Relaxed structures from a DFT study of interstitial N at the metastable form of the coincidence interface of Al-terminated θ-CuAl2(001) with N-terminated WC-type TaN(0001)

They can include metastable forms and reference structures, such as a clean host or a free molecule. Learned potentials proposed many of the starting structures, and made any amorphous part.

A slab (Al70Cu35N60Ta45), relaxed in r2SCAN with the first 48 atoms held:
210
Lattice="6.0007 6.0007 0 -12.0015 6.0007 0 0 0 35.68" pbc="T T F"
Ta 0.406 1.334 13.439
Ta 2.379 3.336 13.401
Ta -6.038 5.78 13.444
Ta -8.828 6.54 13.379
Ta -4.007 7.711 13.428
Ta -4.772 10.523 13.443
Ta -2.414 2.139 13.466
Ta -5.202 2.934 13.484
Ta -0.398 4.147 13.478
Ta -3.206 4.921 13.535
Ta 4.409 5.306 13.467
Ta 1.585 6.112 13.48
Ta -1.187 6.921 13.515
Ta -6.847 8.548 13.485
Ta -2.041 9.744 13.464
N 0.813 2.938 14.83
N -1.954 3.702 14.824
N -4.922 4.561 14.791
N -7.68 5.395 14.809
N 0.007 5.747 14.82
N -10.389 6.131 14.807
N -2.795 6.582 14.825
N -5.625 7.399 14.766
N 2.019 7.687 14.844
N -8.499 8.133 14.788
N -3.623 9.255 14.849
N -1.195 0.928 14.883
N 2.797 4.888 14.87
N -6.329 10.164 14.871
N -0.79 8.56 15.039
Al -6.528 4.344 15.823
Al -5.279 8.895 15.844
Al -0.747 2.615 15.869
Al 3.145 6.457 15.865
Al -8.827 6.557 15.943
Al -2.45 8.074 15.897
Al -5.905 11.74 15.856
Al 2.391 3.307 15.981
Cu -4.434 6.116 15.994
Al 0.831 8.003 16.276
Cu -2.296 4.646 16.617
Al 0.194 5.395 16.667
Al -6.345 6.666 17.546
Al -4.558 4.31 17.619
Cu -1.106 0.701 17.705
Cu -2.805 2.608 17.842
Cu -3.472 9.281 17.811
Cu -8.476 8.254 17.87
N -1.285 1.008 6.515
N 0.716 3.008 6.51
N -2.081 3.806 6.535
N -4.876 4.602 6.535
N 2.718 5.01 6.513
N -7.678 5.402 6.508
N -0.08 5.806 6.534
N -10.485 6.207 6.499
N -2.877 6.602 6.536
N -5.68 7.405 6.512
N 1.92 7.806 6.534
N -8.482 8.209 6.498
N -0.876 8.601 6.533
N -3.679 9.405 6.512
N -6.485 10.209 6.506
Ta 0.368 1.355 7.565
Ta -2.43 2.154 7.592
Ta -5.227 2.951 7.6
Ta 2.369 3.357 7.561
Ta -0.429 4.154 7.59
Ta -3.226 4.951 7.605
Ta 4.369 5.357 7.573
Ta -6.029 5.753 7.578
Ta 1.571 6.155 7.591
Ta -8.831 6.555 7.553
Ta -1.227 6.951 7.603
Ta -4.029 7.754 7.579
Ta -6.83 8.556 7.566
Ta -2.028 9.753 7.578
Ta -4.831 10.555 7.564
N -1.212 0.933 9.141
N 0.786 2.935 9.135
N 2.791 4.938 9.14
N -7.603 5.324 9.136
N -10.412 6.129 9.124
N -5.606 7.33 9.14
N -8.407 8.135 9.124
N -3.603 9.326 9.14
N -6.409 10.132 9.134
N -2.01 3.733 9.162
N -4.803 4.528 9.163
N -0.008 5.734 9.162
N -2.801 6.525 9.165
N 1.991 7.733 9.161
N -0.803 8.526 9.162
Ta 0.388 1.331 10.542
Ta 2.391 3.334 10.535
Ta -8.81 6.53 10.525
Ta -6.809 8.534 10.547
Ta -4.809 10.529 10.542
Ta -2.409 2.132 10.571
Ta -5.208 2.931 10.581
Ta -0.411 4.133 10.568
Ta -3.208 4.929 10.588
Ta 4.394 5.333 10.554
Ta -6.007 5.731 10.555
Ta 1.593 6.134 10.57
Ta -1.205 6.93 10.585
Ta -4.006 7.725 10.554
Ta -2.004 9.727 10.557
N -1.21 0.93 11.993
N 0.785 2.931 11.978
N -2.016 3.737 12.025
N -4.814 4.538 12.026
N 2.799 4.939 11.992
N -7.615 5.332 11.98
N -0.01 5.74 12.019
N -10.423 6.134 11.968
N -2.799 6.519 12.026
N -5.626 7.348 11.982
N 1.987 7.739 12.019
N -8.414 8.142 11.964
N -0.809 8.538 12.023
N -3.607 9.33 11.986
N -6.409 10.135 11.997
Cu 1.28 1.311 17.716
Cu 2.126 6.453 18.096
Cu -0.422 3.418 18.172
Cu -6.98 3.912 18.222
Cu -3.812 6.722 18.24
Cu -6.103 9.136 18.197
Al -8.841 5.571 18.511
Al 3.82 4.65 18.888
Al -2.357 4.776 19.222
Al -1.706 7.681 19.205
Al -5.545 11.47 19.327
Al 0.28 5.652 19.531
Al 1.693 2.956 19.623
Al -1.565 1.516 19.818
Al -4.39 2.578 19.766
Al -5.596 5.452 19.814
Al -7.352 7.473 19.897
Al -4.397 8.611 19.919
Cu -0.575 3.588 20.644
Cu 2.391 6.366 20.631
Cu -9.63 6.633 20.577
Cu -6.548 3.359 20.693
Cu -3.521 6.421 20.722
Cu -6.537 9.583 20.69
Al -7.644 5.44 21.741
Al 4.437 5.52 21.836
Al 0.376 1.49 21.852
Al -1.518 5.545 21.914
Al -2.568 8.483 21.928
Al -4.521 10.506 21.892
Al -2.671 2.52 22.015
Al -4.527 4.383 22.025
Al 1.437 4.465 21.972
Al -5.656 7.346 21.99
Al 0.385 7.405 21.983
Al -8.681 8.59 22.002
Cu -0.604 3.496 23.077
Cu -3.55 6.454 23.14
Cu -6.599 3.476 23.163
Cu -9.633 6.48 23.152
Cu 2.423 6.468 23.179
Cu -6.566 9.501 23.162
Al -8.636 4.379 24.067
Al -5.864 11.708 24.069
Al 3.35 4.375 24.237
Al -2.606 4.473 24.244
Al 0.358 5.463 24.204
Al -7.544 7.395 24.177
Al -4.511 8.444 24.155
Al -1.612 1.618 24.337
Al -4.647 2.545 24.291
Al 1.348 2.511 24.318
Al -5.654 5.515 24.34
Al -1.551 7.438 24.418
Al -9.767 6.165 25.638
Cu -3.658 6.533 25.588
Cu -0.59 3.545 25.679
Cu -6.807 3.583 25.675
Al -6.291 9.613 25.703
Al 2.406 6.497 25.815
Cu -3.003 2.908 26.07
Cu 1.871 4.141 26.279
Cu -6.014 7.239 26.251
Al -3.297 9.375 26.447
Al -8.465 8.258 26.548
Cu 0.047 5.821 26.605
Cu -5.863 11.702 26.806
Al -4.864 4.668 26.903
Cu -1.733 7.555 26.931
Cu 0.808 8.103 26.886
Cu 1.021 1.964 27.002
Al -2.24 5.065 27.056
Al -7.553 5.525 27.172
Al -1.414 1.559 27.385
Al 4.015 4.834 27.528
Al -4.067 7.226 28.002
Al -0.07 3.854 28.265
Al -5.165 9.824 28.341
Al -9.808 6.23 28.368
Al 1.771 6.043 28.532
Al -0.685 9.225 28.48
Al -3.51 2.778 28.618
Al -6.958 7.866 28.769
Al 2.464 3.087 28.873
Al -0.923 6.46 29.053
Al -5.845 5.576 29.428
Al -3.223 5.169 29.645

A slab (Al70Cu35N61Ta45), relaxed in r2SCAN with the first 48 atoms held:
211
Lattice="6.0007 6.0007 0 -12.0015 6.0007 0 0 0 35.68" pbc="T T F"
Ta 0.406 1.334 13.439
Ta 2.379 3.336 13.401
Ta -6.038 5.78 13.444
Ta -8.828 6.54 13.379
Ta -4.007 7.711 13.428
Ta -4.772 10.523 13.443
Ta -2.414 2.139 13.466
Ta -5.202 2.934 13.484
Ta -0.398 4.147 13.478
Ta -3.206 4.921 13.535
Ta 4.409 5.306 13.467
Ta 1.585 6.112 13.48
Ta -1.187 6.921 13.515
Ta -6.847 8.548 13.485
Ta -2.041 9.744 13.464
N 0.813 2.938 14.83
N -1.954 3.702 14.824
N -4.922 4.561 14.791
N -7.68 5.395 14.809
N 0.007 5.747 14.82
N -10.389 6.131 14.807
N -2.795 6.582 14.825
N -5.625 7.399 14.766
N 2.019 7.687 14.844
N -8.499 8.133 14.788
N -3.623 9.255 14.849
N -1.195 0.928 14.883
N 2.797 4.888 14.87
N -6.329 10.164 14.871
N -0.79 8.56 15.039
Al -6.528 4.344 15.823
Al -5.279 8.895 15.844
Al -0.747 2.615 15.869
Al 3.145 6.457 15.865
Al -8.827 6.557 15.943
Al -2.45 8.074 15.897
Al -5.905 11.74 15.856
Al 2.391 3.307 15.981
Cu -4.434 6.116 15.994
Al 0.831 8.003 16.276
Cu -2.296 4.646 16.617
Al 0.194 5.395 16.667
Al -6.345 6.666 17.546
Al -4.558 4.31 17.619
Cu -1.106 0.701 17.705
Cu -2.805 2.608 17.842
Cu -3.472 9.281 17.811
Cu -8.476 8.254 17.87
N -1.285 1.008 6.515
N 0.716 3.008 6.51
N -2.081 3.806 6.535
N -4.876 4.602 6.535
N 2.718 5.01 6.513
N -7.678 5.402 6.508
N -0.08 5.806 6.534
N -10.485 6.207 6.499
N -2.877 6.602 6.536
N -5.68 7.404 6.513
N 1.92 7.806 6.534
N -8.482 8.209 6.498
N -0.876 8.601 6.533
N -3.679 9.405 6.512
N -6.485 10.209 6.506
Ta 0.368 1.355 7.565
Ta -2.43 2.154 7.592
Ta -5.227 2.951 7.6
Ta 2.369 3.357 7.561
Ta -0.429 4.154 7.59
Ta -3.226 4.951 7.605
Ta 4.369 5.357 7.573
Ta -6.029 5.753 7.578
Ta 1.571 6.155 7.591
Ta -8.831 6.555 7.553
Ta -1.226 6.951 7.602
Ta -4.029 7.754 7.579
Ta -6.83 8.556 7.566
Ta -2.028 9.753 7.578
Ta -4.831 10.555 7.564
N -1.212 0.933 9.141
N 0.786 2.935 9.135
N 2.791 4.938 9.14
N -7.603 5.324 9.136
N -10.412 6.129 9.124
N -5.606 7.33 9.14
N -8.407 8.135 9.124
N -3.603 9.326 9.14
N -6.409 10.132 9.134
N -2.01 3.733 9.162
N -4.803 4.528 9.163
N -0.008 5.734 9.161
N -2.801 6.525 9.165
N 1.991 7.733 9.161
N -0.803 8.526 9.162
Ta 0.388 1.331 10.541
Ta 2.391 3.334 10.535
Ta -8.81 6.53 10.524
Ta -6.809 8.534 10.547
Ta -4.809 10.529 10.542
Ta -2.409 2.132 10.571
Ta -5.208 2.931 10.581
Ta -0.411 4.133 10.568
Ta -3.208 4.929 10.588
Ta 4.394 5.333 10.555
Ta -6.007 5.731 10.555
Ta 1.593 6.134 10.569
Ta -1.205 6.93 10.585
Ta -4.005 7.725 10.554
Ta -2.004 9.727 10.557
N -1.21 0.93 11.993
N 0.785 2.931 11.978
N -2.016 3.738 12.025
N -4.814 4.537 12.026
N 2.799 4.939 11.992
N -7.615 5.332 11.98
N -0.01 5.74 12.019
N -10.423 6.135 11.968
N -2.799 6.519 12.026
N -5.626 7.348 11.982
N 1.987 7.739 12.019
N -8.415 8.142 11.964
N -0.809 8.538 12.023
N -3.607 9.33 11.986
N -6.409 10.135 11.997
Cu 1.275 1.365 17.732
Cu 2.121 6.442 18.107
Cu -0.423 3.425 18.182
Cu -6.978 3.914 18.204
Cu -3.81 6.704 18.227
Cu -6.109 9.124 18.177
Al -8.815 5.583 18.486
Al 3.837 4.663 18.849
Al -2.363 4.761 19.241
Al -1.714 7.678 19.166
Al -5.509 11.443 19.222
Al 0.248 5.681 19.573
Al 1.697 3.028 19.651
Al -1.567 1.493 19.83
Al -4.362 2.537 19.776
Al -5.607 5.463 19.808
Al -7.347 7.474 19.907
Al -4.426 8.569 19.897
Cu -9.645 6.659 20.526
Cu -6.537 3.338 20.635
Cu -6.532 9.616 20.622
Cu -0.577 3.583 20.679
Cu 2.39 6.312 20.669
Cu -3.515 6.423 20.71
Al -7.683 5.429 21.731
Al -4.493 10.515 21.824
Al 0.367 1.479 21.866
Al 4.443 5.503 21.894
Al -2.59 8.517 21.892
Al -2.657 2.496 22.043
Al -4.502 4.376 21.988
Al -1.536 5.529 21.97
Al -5.65 7.316 22.009
Al 0.387 7.401 22.013
Al -8.714 8.598 22.014
Al 1.421 4.468 22.088
Cu -6.567 9.433 23.034
Cu -6.62 3.504 23.064
Cu -0.613 3.487 23.132
Cu -9.632 6.491 23.122
Cu -3.563 6.501 23.125
Cu 2.419 6.46 23.232
Al -7.526 7.339 24.114
Al -5.642 11.454 24.079
Al -1.408 1.423 24.199
Al -8.622 4.497 24.165
Al -1.574 7.495 24.246
Al -4.62 8.553 24.243
Al 1.42 2.516 24.267
Al -4.641 2.603 24.298
Al -2.653 4.42 24.273
Al 3.541 4.375 24.348
Al -5.557 5.494 24.28
Al 0.285 5.472 24.383
Cu -6.669 3.576 25.552
Cu -3.621 6.592 25.59
Cu -0.647 3.328 25.691
Al 2.548 6.649 25.692
Al -9.899 6.347 25.982
Al -8.03 8.424 26.443
Al -7.166 5.825 26.51
Al -3.309 9.3 26.476
Al -6.132 10.459 26.464
Cu -5.558 7.9 26.64
Cu 1.516 2.73 26.705
Al -1.851 5.166 26.702
Cu -1.496 7.532 26.733
Cu -1.159 0.945 26.812
Al -4.568 4.534 26.785
Cu 0.932 8.061 26.808
Cu 3.343 4.702 26.88
Cu 0.706 5.374 26.865
Cu -2.671 2.856 27.558
Al -3.548 7.028 28.127
Al -0.97 9.43 28.131
Al -0.312 3.603 28.353
Al 2.459 6.513 28.386
Al -8.99 5.275 28.451
Al 0.834 0.851 28.567
Al -4.968 9.423 28.72
Al -0.415 6.529 28.804
N 1.147 2.638 28.949
Al 2.92 3.153 28.853
Al 4.84 5.187 28.903
Al -6.987 7.451 28.855
Al -4.608 2.791 29.268
Al -2.705 4.755 29.292
Al -5.462 5.375 29.29

A slab (Al70Cu35N60Ta45), relaxed in r2SCAN with the first 48 atoms held:
210
Lattice="6.0007 6.0007 0 -12.0015 6.0007 0 0 0 35.68" pbc="T T F"
Ta 0.406 1.334 13.439
Ta 2.379 3.336 13.401
Ta -6.038 5.78 13.444
Ta -8.828 6.54 13.379
Ta -4.007 7.711 13.428
Ta -4.772 10.523 13.443
Ta -2.414 2.139 13.466
Ta -5.202 2.934 13.484
Ta -0.398 4.147 13.478
Ta -3.206 4.921 13.535
Ta 4.409 5.306 13.467
Ta 1.585 6.112 13.48
Ta -1.187 6.921 13.515
Ta -6.847 8.548 13.485
Ta -2.041 9.744 13.464
N 0.813 2.938 14.83
N -1.954 3.702 14.824
N -4.922 4.561 14.791
N -7.68 5.395 14.809
N 0.007 5.747 14.82
N -10.389 6.131 14.807
N -2.795 6.582 14.825
N -5.625 7.399 14.766
N 2.019 7.687 14.844
N -8.499 8.133 14.788
N -3.623 9.255 14.849
N -1.195 0.928 14.883
N 2.797 4.888 14.87
N -6.329 10.164 14.871
N -0.79 8.56 15.039
Al -6.528 4.344 15.823
Al -5.279 8.895 15.844
Al -0.747 2.615 15.869
Al 3.145 6.457 15.865
Al -8.827 6.557 15.943
Al -2.45 8.074 15.897
Al -5.905 11.74 15.856
Al 2.391 3.307 15.981
Cu -4.434 6.116 15.994
Al 0.831 8.003 16.276
Cu -2.296 4.646 16.617
Al 0.194 5.395 16.667
Al -6.345 6.666 17.546
Al -4.558 4.31 17.619
Cu -1.106 0.701 17.705
Cu -2.805 2.608 17.842
Cu -3.472 9.281 17.811
Cu -8.476 8.254 17.87
N -1.285 1.008 6.515
N 0.716 3.008 6.51
N -2.081 3.806 6.535
N -4.876 4.602 6.535
N 2.718 5.011 6.513
N -7.678 5.402 6.508
N -0.08 5.806 6.534
N -10.484 6.207 6.499
N -2.877 6.602 6.536
N -5.68 7.405 6.512
N 1.92 7.806 6.533
N -8.482 8.209 6.498
N -0.877 8.601 6.533
N -3.679 9.405 6.512
N -6.485 10.209 6.506
Ta 0.368 1.355 7.564
Ta -2.43 2.154 7.592
Ta -5.227 2.951 7.6
Ta 2.369 3.357 7.561
Ta -0.429 4.154 7.589
Ta -3.226 4.952 7.605
Ta 4.369 5.357 7.573
Ta -6.029 5.753 7.578
Ta 1.571 6.155 7.591
Ta -8.831 6.555 7.553
Ta -1.226 6.951 7.603
Ta -4.029 7.754 7.578
Ta -6.83 8.556 7.566
Ta -2.028 9.753 7.578
Ta -4.831 10.555 7.564
N -1.212 0.933 9.141
N 0.786 2.935 9.135
N 2.791 4.938 9.139
N -7.603 5.324 9.136
N -10.412 6.129 9.124
N -5.606 7.33 9.14
N -8.407 8.135 9.124
N -3.603 9.326 9.14
N -6.409 10.132 9.134
N -2.01 3.733 9.162
N -4.803 4.528 9.163
N -0.008 5.734 9.161
N -2.801 6.525 9.165
N 1.991 7.733 9.161
N -0.803 8.526 9.162
Ta 0.388 1.331 10.541
Ta 2.391 3.334 10.535
Ta -8.81 6.53 10.524
Ta -6.809 8.534 10.547
Ta -4.809 10.529 10.542
Ta -2.409 2.132 10.57
Ta -5.208 2.931 10.581
Ta -0.411 4.133 10.568
Ta -3.208 4.929 10.588
Ta 4.394 5.333 10.554
Ta -6.007 5.731 10.555
Ta 1.593 6.134 10.569
Ta -1.205 6.93 10.585
Ta -4.006 7.725 10.554
Ta -2.004 9.727 10.557
N -1.21 0.93 11.993
N 0.785 2.931 11.978
N -2.016 3.738 12.025
N -4.814 4.538 12.026
N 2.799 4.939 11.992
N -7.615 5.333 11.98
N -0.01 5.74 12.019
N -10.423 6.135 11.968
N -2.799 6.518 12.026
N -5.626 7.349 11.982
N 1.987 7.739 12.019
N -8.415 8.142 11.964
N -0.809 8.538 12.023
N -3.607 9.33 11.986
N -6.409 10.135 11.997
Cu 1.278 1.339 17.723
Cu 2.134 6.44 18.11
Cu -0.423 3.431 18.165
Cu -6.978 3.911 18.2
Cu -3.827 6.725 18.235
Cu -6.109 9.148 18.205
Al -8.823 5.571 18.486
Al 3.833 4.66 18.893
Al -2.371 4.787 19.227
Al -1.724 7.691 19.189
Al -5.54 11.484 19.313
Al 1.686 3.007 19.622
Al 0.251 5.697 19.559
Al -4.397 2.532 19.749
Al -1.596 1.493 19.818
Al -5.603 5.476 19.804
Al -7.33 7.481 19.904
Al -4.412 8.622 19.921
Cu -9.617 6.658 20.514
Cu -6.54 3.358 20.638
Cu -0.593 3.597 20.63
Cu 2.392 6.333 20.683
Cu -3.529 6.455 20.721
Cu -6.532 9.602 20.706
Al -7.651 5.44 21.748
Al 0.377 1.462 21.769
Al 4.444 5.502 21.931
Al -1.534 5.562 21.929
Al -2.579 8.54 21.917
Al -4.508 10.498 21.904
Al -2.699 2.531 22.001
Al -4.504 4.413 21.986
Al 1.419 4.482 22.034
Al -5.643 7.378 22.048
Al 0.399 7.417 22.009
Al -8.692 8.601 21.994
Cu -0.632 3.523 23.045
Cu -6.596 3.516 23.069
Cu -9.608 6.472 23.09
Cu -3.545 6.53 23.138
Cu 2.423 6.459 23.247
Cu -6.606 9.461 23.162
Al -1.403 1.443 24.049
Al 1.359 2.464 24.077
Al -7.535 7.305 24.141
Al -8.61 4.501 24.194
Al -1.508 7.481 24.223
Al -5.622 11.505 24.178
Al -4.592 2.595 24.297
Al -2.613 4.461 24.269
Al -5.513 5.497 24.28
Al 3.39 4.309 24.385
Al 0.37 5.446 24.406
Al -4.643 8.562 24.373
Cu -0.538 3.325 25.544
Cu -6.605 3.571 25.557
Cu -3.495 6.576 25.619
Al 2.69 6.637 25.739
Al -9.792 6.543 26.047
Cu 1.919 3.128 26.316
Cu -0.731 0.876 26.374
Al -7.687 8.513 26.517
Al -3.12 9.263 26.503
Al -7.001 5.865 26.555
Al -5.757 10.434 26.608
Al -4.416 4.473 26.719
Al -1.695 5.075 26.742
Cu -1.331 7.471 26.703
Cu -5.301 7.876 26.832
Cu 1.048 8.024 26.807
Cu 3.723 4.821 26.886
Cu 0.813 5.311 26.922
Cu -2.516 2.689 27.402
Al -0.056 3.004 27.985
Al -0.816 9.405 28.139
Al -3.257 6.992 28.213
Al -8.883 5.361 28.442
Al 2.579 6.359 28.462
Al -9.466 8.103 28.543
Al -11.52 6.285 28.622
Al -0.306 6.483 28.841
Al -4.633 9.387 28.912
Al -6.82 7.533 28.988
Al -7.262 10.28 29.053
Al -4.392 2.747 29.215
Al -5.294 5.406 29.17
Al -2.464 4.609 29.275

A slab (Al70Cu35N61Ta45), relaxed in r2SCAN with the first 48 atoms held:
211
Lattice="6.0007 6.0007 0 -12.0015 6.0007 0 0 0 35.68" pbc="T T F"
Ta 0.406 1.334 13.439
Ta 2.379 3.336 13.401
Ta -6.038 5.78 13.444
Ta -8.828 6.54 13.379
Ta -4.007 7.711 13.428
Ta -4.772 10.523 13.443
Ta -2.414 2.139 13.466
Ta -5.202 2.934 13.484
Ta -0.398 4.147 13.478
Ta -3.206 4.921 13.535
Ta 4.409 5.306 13.467
Ta 1.585 6.112 13.48
Ta -1.187 6.921 13.515
Ta -6.847 8.548 13.485
Ta -2.041 9.744 13.464
N 0.813 2.938 14.83
N -1.954 3.702 14.824
N -4.922 4.561 14.791
N -7.68 5.395 14.809
N 0.007 5.747 14.82
N -10.389 6.131 14.807
N -2.795 6.582 14.825
N -5.625 7.399 14.766
N 2.019 7.687 14.844
N -8.499 8.133 14.788
N -3.623 9.255 14.849
N -1.195 0.928 14.883
N 2.797 4.888 14.87
N -6.329 10.164 14.871
N -0.79 8.56 15.039
Al -6.528 4.344 15.823
Al -5.279 8.895 15.844
Al -0.747 2.615 15.869
Al 3.145 6.457 15.865
Al -8.827 6.557 15.943
Al -2.45 8.074 15.897
Al -5.905 11.74 15.856
Al 2.391 3.307 15.981
Cu -4.434 6.116 15.994
Al 0.831 8.003 16.276
Cu -2.296 4.646 16.617
Al 0.194 5.395 16.667
Al -6.345 6.666 17.546
Al -4.558 4.31 17.619
Cu -1.106 0.701 17.705
Cu -2.805 2.608 17.842
Cu -3.472 9.281 17.811
Cu -8.476 8.254 17.87
N -1.286 1.008 6.515
N 0.716 3.008 6.51
N -2.081 3.806 6.535
N -4.876 4.602 6.535
N 2.718 5.011 6.513
N -7.678 5.402 6.508
N -0.08 5.806 6.534
N -10.485 6.207 6.499
N -2.877 6.602 6.536
N -5.68 7.405 6.513
N 1.92 7.806 6.534
N -8.483 8.209 6.498
N -0.877 8.601 6.533
N -3.679 9.405 6.512
N -6.485 10.209 6.506
Ta 0.368 1.355 7.565
Ta -2.43 2.154 7.592
Ta -5.227 2.951 7.6
Ta 2.369 3.357 7.561
Ta -0.429 4.154 7.59
Ta -3.226 4.951 7.605
Ta 4.369 5.357 7.573
Ta -6.029 5.753 7.578
Ta 1.571 6.155 7.591
Ta -8.831 6.555 7.553
Ta -1.226 6.951 7.603
Ta -4.029 7.754 7.579
Ta -6.83 8.556 7.566
Ta -2.028 9.753 7.578
Ta -4.831 10.555 7.564
N -1.213 0.933 9.141
N 0.786 2.936 9.135
N 2.791 4.938 9.14
N -7.603 5.324 9.136
N -10.412 6.129 9.124
N -5.606 7.33 9.14
N -8.407 8.135 9.125
N -3.603 9.326 9.14
N -6.409 10.132 9.134
N -2.01 3.733 9.162
N -4.803 4.528 9.164
N -0.008 5.734 9.162
N -2.801 6.525 9.165
N 1.991 7.733 9.161
N -0.803 8.526 9.162
Ta 0.387 1.331 10.541
Ta 2.391 3.334 10.535
Ta -8.81 6.53 10.525
Ta -6.809 8.534 10.547
Ta -4.809 10.529 10.542
Ta -2.409 2.132 10.571
Ta -5.208 2.931 10.581
Ta -0.411 4.133 10.568
Ta -3.208 4.929 10.589
Ta 4.394 5.333 10.554
Ta -6.007 5.731 10.555
Ta 1.593 6.134 10.569
Ta -1.205 6.93 10.585
Ta -4.005 7.725 10.554
Ta -2.004 9.727 10.557
N -1.21 0.93 11.994
N 0.785 2.931 11.978
N -2.016 3.737 12.025
N -4.814 4.538 12.027
N 2.799 4.939 11.992
N -7.616 5.333 11.98
N -0.01 5.74 12.019
N -10.423 6.135 11.968
N -2.799 6.519 12.025
N -5.626 7.349 11.982
N 1.987 7.738 12.019
N -8.415 8.142 11.964
N -0.809 8.538 12.023
N -3.607 9.33 11.986
N -6.409 10.135 11.997
Cu 1.269 1.335 17.718
Cu 2.115 6.448 18.091
Cu -0.427 3.432 18.172
Cu -6.983 3.919 18.218
Cu -3.804 6.711 18.237
Cu -6.108 9.15 18.195
Al -8.848 5.577 18.497
Al 3.833 4.667 18.882
Al -2.368 4.764 19.243
Al -1.712 7.688 19.221
Al -5.561 11.51 19.361
Al 0.254 5.692 19.549
Al 1.683 3.007 19.601
Al -1.561 1.544 19.798
Al -4.398 2.564 19.754
Al -5.586 5.468 19.815
Al -7.334 7.471 19.9
Al -4.402 8.603 19.909
Cu -9.614 6.675 20.544
Cu 2.394 6.362 20.613
Cu -6.536 3.377 20.668
Cu -0.562 3.616 20.664
Cu -3.511 6.438 20.728
Cu -6.523 9.587 20.694
Al 0.386 1.542 21.789
Al -7.635 5.461 21.787
Al 4.405 5.52 21.771
Al -1.502 5.573 21.942
Al -2.544 8.483 21.925
Al -4.445 10.476 21.869
Al -2.658 2.557 21.978
Al -4.501 4.396 22.017
Al 1.419 4.519 22.019
Al -5.638 7.387 22.012
Al 0.413 7.412 21.988
Al -8.681 8.623 21.995
Cu -6.576 3.474 23.109
Cu -0.589 3.539 23.114
Cu -9.617 6.488 23.129
Cu -3.535 6.476 23.152
Cu 2.439 6.476 23.18
Cu -6.578 9.508 23.173
Al -5.859 11.76 23.79
Al -1.661 1.667 24.226
Al -8.616 4.395 24.171
Al -7.548 7.389 24.154
Al -4.505 8.501 24.214
Al 1.422 2.545 24.294
Al 3.371 4.438 24.332
Al -2.593 4.461 24.301
Al -5.602 5.499 24.316
Al -4.566 2.514 24.363
Al 0.435 5.446 24.417
Al -1.536 7.431 24.377
Cu -6.633 3.487 25.574
Cu -3.631 6.555 25.603
Cu -0.49 3.397 25.702
Al -10.053 6.157 25.723
Al -6.26 9.89 25.698
Cu -0.555 0.475 26.018
Al 2.601 6.539 25.971
Cu 0.215 7.182 26.208
Cu -2.799 2.924 26.288
Cu -5.966 7.418 26.255
Cu 1.692 4.204 26.398
Al -7.564 5.541 26.422
Al -8.523 8.377 26.417
Al -4.658 4.59 26.736
Al -1.691 5.382 26.736
Al -3.775 9.509 26.739
Cu -2.018 7.885 27.002
Cu 3.976 4.803 27.145
Cu 1.02 1.82 27.423
Al -4.103 7.057 28.071
Al -5.516 11.327 28.103
Al -1.56 1.32 28.177
Al -6.605 3.425 28.2
Al -0.059 3.784 28.282
Al -9.094 6.463 28.435
Al -6.531 8.781 28.393
Al -4.061 2.455 28.478
Al 2.147 5.774 28.649
Al -0.364 6.79 28.629
N -1.294 5.133 28.662
Al 2.653 3.203 28.849
Al -6.479 6.047 28.806
Al -3.069 4.774 29.163
Al 4.497 4.887 29.864
